Relaxed structures from a DFT study of an O vacancy near the interface of amorphous Al2O3 on amorphous InGaZnO4

They can include metastable forms and reference structures, such as a clean host or a free molecule. Learned potentials proposed many of the starting structures, and made any amorphous part.

A reaction's end (Al52Ga20H2In20O157Zn20, charge +2), relaxed in HSE06:
271
Lattice="11 0 0 0 11 0 0 0 25.6374" pbc="T T T"
Ga 8.296 3.745 0.311
O 7.58 9.482 0.253
O 0.25 9.922 0.252
In 2.594 3.972 0.525
Zn 6.883 0.237 0.647
O 5.69 7.212 0.636
Zn 3.534 0.56 0.674
Ga 5.7 5.335 1.075
O 9.005 5.317 1.054
In 10.968 6.138 1.121
In 3.585 7.543 1.081
O 1.397 7.722 1.118
In 9.407 9.083 1.084
O 5.867 3.241 1.186
O 3.85 5.416 1.331
O 9.073 2.68 1.633
Zn 10.984 2.898 1.626
O 3.348 9.84 1.627
O 3.076 2.213 1.659
O 0.399 0.969 1.753
Zn 1.471 9.654 1.818
O 0.935 4.483 2.182
O 5.828 0.296 2.337
O 9.684 7.513 2.527
Ga 5.84 2.11 2.567
O 8.848 10.536 2.579
O 6.427 5.601 2.861
Zn 8.48 5.771 2.898
Ga 10.415 0.296 3.132
O 4.362 7.74 3.084
Ga 2.895 2.019 3.456
Zn 8.883 2.84 3.543
O 0.452 9.717 3.502
In 4.331 9.914 3.483
O 1.141 6.724 3.712
O 7.175 2.065 3.852
O 4.646 2.693 3.885
Ga 10.795 7.953 3.936
Zn 5.039 4.701 3.959
Ga 1.399 4.885 3.956
In 7.468 10.921 4.218
O 2.974 0.381 4.254
O 9.342 4.549 4.251
Zn 2.955 7.133 4.267
In 6.095 7.368 4.29
O 1.695 3.027 4.365
O 10.149 1.442 4.548
O 6.081 9.426 4.46
O 3.265 5.196 4.589
Zn 1.64 10.12 5.025
O 7.95 6.948 5.076
O 3.044 8.831 5.159
Ga 5.799 2.427 5.47
O 6.211 4.245 5.538
Zn 0.165 2.936 5.632
O 10.709 8.119 5.73
O 8.799 10.117 5.663
O 0.896 4.911 5.891
In 8.322 5.043 5.946
O 6.683 0.937 6.005
O 5.122 6.835 6.123
In 2.829 4.059 6.356
O 4.19 2.366 6.551
In 8.769 8.246 6.638
In 9.887 0.519 6.665
Zn 0.35 6.556 6.7
O 0.966 10.719 6.77
Zn 2.804 0.912 6.948
In 3.97 8.297 6.935
O 9.801 2.604 7.072
O 1.573 2.552 7.165
Zn 5.716 5.346 7.286
O 4.318 10.38 7.305
O 9.47 6.291 7.382
O 1.844 7.676 7.625
In 6.505 10.835 7.703
O 7.513 4.403 7.77
O 7.117 8.834 7.856
Ga 0.927 9.285 7.959
O 4.049 4.49 8.104
O 8.512 0.417 8.325
Ga 4.407 2.636 8.475
In 8.129 2.551 8.513
O 10.227 8.927 8.548
O 6.091 1.876 8.619
In 0.276 3.042 8.731
O 3.341 1.132 9.02
Zn 8.616 5.494 8.991
O 4.265 8.324 9.071
O 5.979 6.056 9.217
Ga 3.961 10.236 9.15
O 10.993 1.056 9.328
O 2.069 9.734 9.451
Zn 2.279 7.497 9.554
In 6.343 8.064 9.592
O 9.526 3.817 9.672
Zn 1.68 0.587 9.981
O 1.649 3.893 10.044
Ga 4.636 5.158 10.04
O 5.662 10.419 10.005
Ga 10.008 7.894 10.082
O 8.345 7.022 10.221
In 9.43 0.136 10.298
O 4.512 3.309 10.382
O 0.511 6.903 10.432
Zn 6.025 1.536 10.555
O 7.984 1.686 10.602
O 3.288 6.317 10.692
Ga 2.843 3.026 11.208
O 9.685 9.312 11.265
In 1.062 5.242 11.621
O 2.212 1.369 11.67
In 9.216 2.912 11.704
H 3.411 9.93 11.815
O 5.521 5.707 11.98
Zn 7.602 6.236 11.958
Ga 4.38 7.137 11.967
O 5.779 8.402 11.992
H 3.222 10.653 11.988
Zn 5.598 10.335 12.126
O 10.133 0.886 12.256
O 5.321 1.196 12.298
O 0.071 3.438 12.366
O 8.248 4.549 12.494
O 2.776 4.238 12.579
Ga 0.833 1.246 12.885
Ga 9.703 8.949 13.066
O 8.24 7.757 13.201
O 3.3 7.686 13.288
Zn 4.436 4.632 13.383
O 0.234 5.576 13.543
O 0.411 8.21 13.467
Ga 2.068 9.035 13.544
Ga 6.086 1.917 13.758
O 7.941 2.113 13.783
Ga 6.664 8.385 13.857
O 1.539 10.749 13.859
O 5.971 3.723 14.04
Al 10.988 3.915 14.147
Al 7.789 4.054 14.114
O 6.375 10.172 14.082
O 0.506 2.148 14.445
Al 0.465 6.855 14.649
O 9.508 9.986 14.56
In 9.409 1.08 14.907
O 9.378 3.784 14.988
O 7.432 5.607 15.035
O 4.131 5.696 15.194
O 5.66 7.606 15.238
O 2.992 9.187 15.187
Al 3.632 7.506 15.316
O 5.397 1.408 15.426
O 1.969 6.704 15.486
O 3.095 3.346 15.73
O 10.138 7.228 15.715
Al 1.91 10.469 15.711
Al 6.249 10.886 15.716
O 0.777 4.246 15.815
Al 5.799 5.696 15.816
Al 2.481 5.009 15.969
Al 1.345 2.511 16.1
Al 8.547 6.499 16.141
Al 9.778 9.001 16.054
O 7.88 0.284 16.291
O 2.221 1.029 16.317
O 8.108 8.292 16.306
Al 4.592 2.722 16.41
O 0.397 9.729 16.38
O 10.464 1.898 16.656
Al 9.61 3.505 16.797
O 5.68 4.131 16.776
O 5.486 9.727 16.787
Al 6.471 8.222 16.977
O 8.841 5.123 17.243
O 7.953 2.797 17.335
O 3.896 7.644 17.261
O 6.646 6.402 17.353
Al 7.178 4.339 17.694
O 2.445 5.234 17.747
O 2.683 10.178 17.672
Al 4.132 9.302 17.846
Al 7.856 1.124 17.853
O 4.262 1.948 17.939
O 1.514 2.637 18.037
Al 0.935 9.609 18.099
Al 2.598 1.081 18.17
Al 2.686 6.863 18.337
O 10.282 3.551 18.528
O 1.338 7.958 18.514
O 10.162 9.121 18.583
O 6.421 0.504 18.651
Al 10.847 1.812 18.658
Al 1.143 4.332 18.669
O 6.699 8.488 18.733
O 0.852 0.244 18.826
O 9.281 0.839 18.831
O 0.098 5.768 18.888
Al 9.433 5.079 19.242
Al 7.174 6.791 19.2
O 8.917 6.855 19.31
Al 10.674 7.459 19.278
O 7.409 4.785 19.376
Al 5.077 1.514 19.492
O 4.501 9.345 19.622
Al 9.447 10.312 19.694
Al 6.331 9.963 19.824
O 3.304 0.897 19.891
O 3.421 6.733 19.933
O 1.878 4.264 20.343
O 0.447 1.949 20.441
O 5.901 6.404 20.375
O 5.957 2.811 20.457
O 7.953 10.164 20.516
Al 0.947 0.227 20.732
Al 4.802 7.778 20.749
Al 6.106 4.636 20.835
O 2.026 9.773 20.84
O 5.527 0.361 20.888
O 9.742 4.742 20.959
O 0.087 7.493 20.999
Al 3.716 10.477 20.958
Al 2.928 5.497 21.088
O 10.419 10.401 21.103
O 6.156 8.803 21.45
Al 1.291 3.021 21.487
O 4.348 4.585 21.661
Al 6.576 1.676 21.829
Al 0.032 5.806 21.834
Al 1.628 8.196 21.785
O 3.579 8.265 22.005
O 1.798 6.308 22.163
Al 7.556 9.625 22.151
O 8.239 2.364 22.253
O 7.162 4.875 22.322
Al 8.847 4.22 22.41
O 0.977 0.498 22.535
O 2.671 2.477 22.521
O 0.427 4.006 22.633
O 3.832 10.946 22.762
Al 4.122 3.381 22.944
Al 10.581 10.265 22.889
O 6.962 0.123 22.998
O 9.032 9.094 22.994
O 5.586 2.407 23.135
O 9.765 5.963 23.101
Al 2.441 0.87 23.32
O 0.742 8.881 23.281
O 5.016 6.48 23.588
Al 4.138 7.948 23.635
Al 6.561 5.788 23.727
Al 5.324 10.865 23.727
Al 9.267 7.486 23.776
Al 8.696 1.746 23.867
O 9.976 0.541 24.187
O 9.309 3.554 24.197
O 7.569 7.19 24.197
O 5.366 9.159 24.239
Al 0.1 3.928 24.33
O 4.057 3.495 24.707
O 2.831 8.094 24.775
O 2.122 0.536 24.975
Al 5.711 2.668 25.031
Al 1.038 8.42 25.015
O 6.684 4.635 25.111
O 5.182 0.831 25.224
O 7.496 1.976 25.176
O 1.019 5.122 25.214
O 10.264 7.681 25.235
Al 6.554 8.25 25.198
O 0.549 2.567 25.344
Al 0.418 0.75 25.514
